Relaxed surfaces of Sn3V4C5Ta3 (R3m)

Miller indices refer to the conventional cell with roughly a = 3.1 Å, c = 70.3 Å. A slab's termination, or an adsorbate's site, needn't be the most stable one. Unless it was free, the lattice is the bulk crystal's, which may come from another functional.

A (0001) slab (10 C, 6 Sn, 6 Ta and 8 V atoms), relaxed in r2SCAN with the first 18 atoms held:
30
Lattice="3.1015 0 0 0 5.3858 0 0 0 35.8612" pbc="T T F"
Ta 0 0.004 11.989
Ta 1.551 2.697 11.989
C 1.551 0.9 13.295
C 0 3.593 13.295
V 0 1.794 14.498
V 1.551 4.487 14.498
C 0 0.004 15.682
C 1.551 2.697 15.682
V 1.551 0.898 16.629
V 0 3.591 16.629
Sn 0 1.806 18.908
Sn 1.551 4.499 18.908
Ta 1.551 0.877 21.291
Ta 0 3.57 21.291
C 1.551 2.677 22.54
C 0 5.37 22.54
Ta 0 1.781 23.861
Ta 1.551 4.474 23.861
Sn 1.551 2.676 7.259
Sn 0 5.369 7.259
V 1.551 0.891 9.662
V 0 3.584 9.662
C 0 1.789 10.673
C 1.551 4.482 10.673
C 1.551 0.88 25.199
C 0 3.573 25.199
V 1.551 2.677 26.184
V 0 5.37 26.184
Sn 0 1.77 28.594
Sn 1.551 4.462 28.594

A (01-12) slab (40 C, 24 Sn, 24 Ta and 32 V atoms), relaxed in r2SCAN with the first 66 atoms held:
120
Lattice="6.215 0 0 -0.0123 23.9669 0 0 0 29.225" pbc="T T F"
C 1.575 7.581 11.672
C 4.683 7.581 11.672
C 0.017 2.531 12.187
C 3.124 2.531 12.187
C 1.558 14.421 12.176
C 4.665 14.421 12.176
V 0.019 6.334 12.474
V 3.126 6.334 12.474
V 1.565 18.065 12.454
V 4.672 18.065 12.454
Sn 0.029 10.731 12.81
Sn 3.137 10.731 12.81
V 1.58 1.443 13.007
V 4.687 1.443 13.007
Ta 0.008 15.671 13.169
Ta 3.115 15.671 13.169
C 1.578 5.067 13.278
C 4.685 5.067 13.278
V 1.576 8.391 13.528
V 4.684 8.391 13.528
Sn 0.012 20.208 13.512
Sn 3.119 20.208 13.512
Sn 0.015 23.138 13.735
Sn 3.123 23.138 13.735
Ta 1.558 13.042 13.867
Ta 4.665 13.042 13.867
Ta 0.027 3.697 14.075
Ta 3.135 3.697 14.075
C 1.56 16.919 14.159
C 4.667 16.919 14.159
C 0.027 7.38 14.352
C 3.135 7.38 14.352
C 1.577 2.33 14.867
C 4.684 2.33 14.867
C 0.01 14.219 14.856
C 3.117 14.219 14.856
V 0.017 17.864 15.134
V 3.124 17.864 15.134
V 1.579 6.132 15.154
V 4.686 6.132 15.154
Sn 1.589 10.53 15.49
Sn 4.697 10.53 15.49
V 0.032 1.242 15.688
V 3.14 1.242 15.688
Ta 1.567 15.469 15.849
Ta 4.675 15.469 15.849
C 0.03 4.865 15.959
C 3.137 4.865 15.959
V 0.028 8.19 16.208
V 3.136 8.19 16.208
Sn 1.571 20.007 16.193
Sn 4.679 20.007 16.193
Sn 1.575 22.937 16.415
Sn 4.682 22.937 16.415
Ta 0.01 12.84 16.547
Ta 3.118 12.84 16.547
Ta 1.587 3.496 16.755
Ta 4.694 3.496 16.755
C 0.012 16.718 16.839
C 3.119 16.718 16.839
C 1.587 7.178 17.032
C 4.695 7.178 17.032
C 0.029 2.128 17.547
C 3.136 2.128 17.547
C 1.57 14.018 17.536
C 4.677 14.018 17.536
Sn 0.01 11.156 7.255
Sn 3.117 11.156 7.255
V 1.553 8.748 8.434
V 4.66 8.748 8.434
Ta 1.555 13.422 8.721
Ta 4.662 13.422 8.721
C 0.004 7.658 9.099
C 3.112 7.658 9.099
C 0.005 14.696 9.408
C 3.112 14.696 9.408
V 1.58 6.513 10.044
V 4.687 6.513 10.044
Sn 1.569 10.925 10.033
Sn 4.676 10.925 10.033
C 0.024 5.215 10.603
C 3.131 5.215 10.603
Ta 1.56 15.79 10.582
Ta 4.668 15.79 10.582
V 0.027 8.65 10.918
V 3.135 8.65 10.918
Ta 0.009 13.231 11.209
Ta 3.117 13.231 11.209
Ta 1.573 3.992 11.503
Ta 4.681 3.992 11.503
C 0.005 17.161 11.466
C 3.112 17.161 11.466
V 0.027 5.847 17.625
V 3.135 5.847 17.625
V 1.585 17.717 17.775
V 4.692 17.717 17.775
V 1.6 1.029 18.339
V 4.708 1.029 18.339
Ta 0.017 15.335 18.415
Ta 3.124 15.335 18.415
C 1.581 4.744 18.605
C 4.688 4.744 18.605
Sn 0.045 19.845 19.048
Sn 3.153 19.845 19.048
Ta 0.031 3.345 19.284
Ta 3.138 3.345 19.284
Sn 0.047 22.711 19.281
Sn 3.155 22.711 19.281
C 1.552 16.433 19.539
C 4.659 16.433 19.539
C 1.562 2.067 20.245
C 4.67 2.067 20.245
V 3.092 17.486 20.29
V 6.199 17.486 20.29
V 3.102 0.919 20.841
V 6.209 0.919 20.841
Sn 1.514 19.408 21.907
Sn 4.621 19.408 21.907
Sn 1.51 22.74 22.162
Sn 4.618 22.74 22.162

A (01-18) slab (40 C, 24 Sn, 24 Ta and 32 V atoms), relaxed in r2SCAN with the first 66 atoms held:
120
Lattice="6.215 0 0 -3.1318 24.9524 0 0 0 28.9649" pbc="T T F"
V 0.02 21.898 11.842
V 3.127 21.898 11.842
C 0.039 3.227 11.856
C 3.147 3.227 11.856
Sn -1.533 19.522 12.064
Sn 1.575 19.522 12.064
V -1.531 14.07 12.298
V 1.577 14.07 12.298
V 1.591 1.836 12.371
V 4.698 1.836 12.371
Ta 0.02 11.578 12.482
Ta 3.127 11.578 12.482
Ta 1.57 8.861 12.599
Ta 4.677 8.861 12.599
C 0.042 0.426 12.885
C 3.149 0.426 12.885
Ta -1.533 23.87 13.369
Ta 1.575 23.87 13.369
Sn 1.601 6.059 13.645
Sn 4.709 6.059 13.645
C -1.536 12.585 13.717
C 1.572 12.585 13.717
V 0.04 3.619 13.843
V 3.148 3.619 13.843
C 0.022 9.798 13.818
C 3.129 9.798 13.818
Sn 0.024 15.936 13.792
Sn 3.131 15.936 13.792
C 0.017 22.364 13.849
C 3.124 22.364 13.849
C 1.599 2.454 14.43
C 4.707 2.454 14.43
V -1.528 21.125 14.416
V 1.58 21.125 14.416
Sn 0.027 18.75 14.639
Sn 3.135 18.75 14.639
V 0.043 1.064 14.946
V 3.15 1.064 14.946
V 0.029 13.298 14.872
V 3.136 13.298 14.872
Ta 1.579 10.806 15.056
Ta 4.687 10.806 15.056
Ta 0.022 8.088 15.173
Ta 3.13 8.088 15.173
C -1.53 24.606 15.46
C 1.577 24.606 15.46
Ta 0.027 23.097 15.943
Ta 3.134 23.097 15.943
Sn 0.053 5.286 16.219
Sn 3.161 5.286 16.219
C 0.024 11.812 16.291
C 3.131 11.812 16.291
V 1.6 2.847 16.417
V 4.707 2.847 16.417
C 1.582 9.026 16.392
C 4.689 9.026 16.392
Sn -1.524 15.164 16.366
Sn 1.583 15.164 16.366
C -1.531 21.592 16.423
C 1.576 21.592 16.423
C 0.051 1.682 17.004
C 3.159 1.682 17.004
V 0.032 20.353 16.991
V 3.139 20.353 16.991
Sn -1.521 17.977 17.213
Sn 1.587 17.977 17.213
Ta 1.582 10.346 7.729
Ta 4.69 10.346 7.729
Sn 1.526 7.503 7.93
Sn 4.634 7.503 7.93
C 0.027 11.46 8.625
C 3.135 11.46 8.625
V 0.054 5.059 9.014
V 3.161 5.059 9.014
C 1.602 3.864 9.343
C 4.71 3.864 9.343
V 0.032 2.517 10.04
V 3.14 2.517 10.04
Ta 0.028 9.623 10.019
Ta 3.135 9.623 10.019
Ta -1.529 12.263 10.006
Ta 1.579 12.263 10.006
C 1.592 1.138 10.301
C 4.7 1.138 10.301
Sn 0.031 6.919 10.913
Sn 3.139 6.919 10.913
Ta -3.088 24.693 10.916
Ta 0.019 24.693 10.916
C 0.025 13.419 11.158
C 3.133 13.419 11.158
C -1.541 23.101 11.245
C 1.567 23.101 11.245
V 1.586 4.429 11.34
V 4.694 4.429 11.34
C 1.577 10.574 11.251
C 4.685 10.574 11.251
V 1.592 0.243 17.303
V 4.699 0.243 17.303
V -1.51 12.603 17.425
V 1.598 12.603 17.425
Ta 0.026 10.106 17.511
Ta 3.134 10.106 17.511
C 0.017 23.92 18.021
C 3.124 23.92 18.021
Ta -1.533 22.405 18.383
Ta 1.574 22.405 18.383
C 1.561 10.937 18.842
C 4.669 10.938 18.842
C -0.01 20.944 19.038
C 3.097 20.944 19.038
Sn 0.01 14.462 19.291
Sn 3.118 14.461 19.291
V -1.58 19.672 19.319
V 1.528 19.672 19.319
V -0.008 11.793 19.767
V 3.1 11.792 19.767
Sn -0.081 17.378 20.153
Sn 3.026 17.379 20.154
Sn -1.595 12.938 21.905
Sn 1.513 12.938 21.905

A (0 1 -1 11) slab (30 C, 18 Sn, 18 Ta and 24 V atoms, net moment 1.4 μB), relaxed in r2SCAN with the first 63 atoms held:
90
Lattice="3.1015 0 0 -1.5507 25.8552 0 0 0 34.201" pbc="T T F"
C 0 4.567 11.73
Ta 1.551 3.016 12.068
C 0 1.467 12.398
Sn 0 10.956 12.428
V 1.551 0.013 12.766
C 1.551 14.289 12.823
C 0 17.071 13.003
C 1.551 24.43 13.149
Sn 1.551 20.76 13.584
V 0 23.214 13.614
V 0 4.825 13.787
Sn 1.551 7.211 13.8
V 1.551 12.662 14.105
C 1.551 3.539 14.219
Ta 0 15.164 14.16
Ta 1.551 17.884 14.305
Ta 0 1.989 14.558
C 1.551 0.439 14.888
Sn 1.551 9.929 14.918
C 0 13.262 15.313
V 1.551 24.841 15.255
C 1.551 16.044 15.492
C 0 23.403 15.638
Sn 0 19.733 16.073
V 1.551 22.186 16.103
V 1.551 3.797 16.276
Sn 0 6.184 16.289
V 0 11.635 16.594
Ta 1.551 14.137 16.65
C 0 2.512 16.708
Ta 0 16.857 16.794
Ta 1.551 0.961 17.047
Sn 0 8.902 17.407
C 1.551 25.267 17.377
V 0 23.814 17.744
C 1.551 12.234 17.802
C 0 15.016 17.981
C 1.551 22.375 18.127
Sn 1.551 18.705 18.562
V 0 21.159 18.592
V 0 2.77 18.766
Sn 1.551 5.157 18.779
V 1.551 10.607 19.083
Ta 0 13.11 19.139
C 1.551 1.485 19.197
Ta 1.551 15.83 19.283
Ta 1.551 25.789 19.536
Sn 1.551 7.874 19.896
C 0 24.24 19.866
V 1.551 22.786 20.234
C 0 11.207 20.291
C 1.551 13.989 20.47
C 0 21.348 20.616
Sn 0 17.678 21.051
V 1.551 20.131 21.082
V 1.551 1.743 21.255
Sn 0 4.129 21.268
V 0 9.58 21.573
Ta 1.551 12.082 21.628
C 0 0.457 21.686
Ta 0 14.802 21.773
Ta 0 24.762 22.025
C 1.551 23.212 22.355
Sn 0 13.834 7.145
V 1.551 14.689 9.379
Sn 1.551 11.926 9.625
C 0 15.431 10.378
Sn 0 8.258 10.932
V 1.551 5.854 11.56
V 0 13.641 11.642
Ta 1.551 16.112 11.789
V 0 21.774 22.659
C 1.551 10.117 22.765
C 0 12.96 22.951
C 1.551 20.359 23.035
V 0 19.086 23.459
V 0 0.64 23.686
Sn 1.551 16.559 23.671
Sn 1.551 3.067 23.967
Ta 0 11.153 24.02
C 0 25.296 24.205
Ta 1.551 13.785 24.264
Ta 1.551 23.68 24.377
C 0 22.235 24.832
V 1.551 20.847 24.93
C 1.551 11.814 25.478
C 0 19.462 25.51
V 1.551 18.232 25.741
Ta 0 12.81 26.493
Sn 0 15.645 26.561

A (01-15) slab (20 C, 12 Sn, 12 Ta and 16 V atoms, net moment 0.6 μB), relaxed in r2SCAN with the first 33 atoms held:
60
Lattice="3.1015 0 0 -1.5507 24.3155 0 0 0 29.0898" pbc="T T F"
V 0 4.428 11.926
V 0 14.159 11.932
Ta 1.551 18.884 11.907
Sn 1.551 11.751 12.405
C 0 17.435 12.548
C 0 8.021 12.591
Sn 1.551 23.345 12.744
C 1.551 5.262 12.985
V 1.551 16.088 13.205
V 0 21.007 13.22
Sn 0 1.919 13.281
Ta 1.551 9.084 13.699
C 0 14.758 13.874
C 1.551 19.837 13.905
Ta 0 6.392 14.115
V 1.551 3.932 14.573
V 1.551 13.663 14.579
Ta 0 18.388 14.554
Sn 0 11.255 15.051
C 1.551 7.525 15.238
C 1.551 16.939 15.194
Sn 0 22.849 15.39
C 0 4.766 15.632
Sn 1.551 1.423 15.928
V 0 15.592 15.852
V 1.551 20.511 15.866
Ta 0 8.588 16.346
C 1.551 14.262 16.521
C 0 19.341 16.552
Ta 1.551 5.896 16.761
V 0 3.436 17.22
V 0 13.167 17.225
Ta 1.551 17.892 17.201
Sn 1.551 24.167 7.029
Sn 0 3.133 7.664
V 0 21.89 8.16
C 1.551 20.678 8.593
Ta 0 19.305 9.413
V 1.551 4.892 9.492
C 1.551 17.826 9.94
Sn 0 23.887 9.912
C 0 5.877 10.305
Sn 1.551 2.401 10.451
V 1.551 21.495 10.618
V 0 16.638 10.781
C 1.551 15.207 11.253
C 0 20.315 11.274
Ta 1.551 6.831 11.573
C 0 7.029 17.875
Sn 1.551 10.704 17.86
C 0 16.545 17.895
C 1.551 4.206 18.281
V 1.551 15.188 18.27
Ta 1.551 8.1 19.004
C 0 13.951 19.127
Ta 0 5.475 19.293
V 1.551 12.767 19.583
C 1.551 6.415 20.587
Sn 0 10.386 20.881
Ta 0 7.599 21.379

A (10-11) slab (20 C, 12 Sn, 12 Ta and 16 V atoms, net moment 1.4 μB), relaxed in r2SCAN with the first 38 atoms held:
60
Lattice="3.1015 0 0 -1.5507 23.9167 0 0 0 30.5902" pbc="T T F"
C 1.551 6.358 11.688
C 0 20.877 12.05
V 0 17.067 12.197
Ta 0 7.71 12.539
Sn 0 3.163 12.716
Sn 0 0.227 12.832
Ta 1.551 19.609 13.004
C 1.551 15.918 13.144
C 1.551 9.064 13.384
V 1.551 5.412 13.531
V 0 21.969 13.814
C 0 18.337 13.949
V 0 15.006 14.074
Ta 0 10.346 14.229
C 0 6.46 14.379
C 1.551 20.98 14.741
V 1.551 17.169 14.888
Sn 1.551 12.762 15.067
Ta 1.551 7.813 15.23
Sn 1.551 3.265 15.407
Sn 1.551 0.329 15.523
Ta 0 19.711 15.695
C 0 16.02 15.835
C 0 9.166 16.075
V 0 5.514 16.222
V 1.551 22.071 16.505
C 1.551 18.44 16.64
V 1.551 15.108 16.764
Ta 1.551 10.448 16.92
C 1.551 6.562 17.07
C 0 21.082 17.432
V 0 17.271 17.579
Sn 0 12.865 17.758
Ta 0 7.915 17.921
Sn 0 3.368 18.098
Ta 1.551 19.813 18.386
C 1.551 16.123 18.526
C 1.551 9.269 18.766
Sn 1.551 23.313 6.925
V 0 21.699 8.731
C 1.551 20.622 9.379
Sn 1.551 3.262 9.644
Sn 1.551 0.254 9.86
Ta 0 19.466 10.47
V 0 5.225 11.087
V 1.551 21.906 11.14
C 1.551 18.118 11.228
V 1.551 5.723 18.88
V 0 15.163 19.413
C 0 18.641 19.36
Ta 0 10.571 19.603
C 0 6.645 19.797
V 1.551 17.392 20.02
Ta 1.551 8.108 20.515
Sn 1.551 12.974 20.523
C 0 16.361 21.119
C 0 9.311 21.566
V 1.551 15.33 21.86
Ta 1.551 10.642 22.115
Sn 0 13.061 23.298
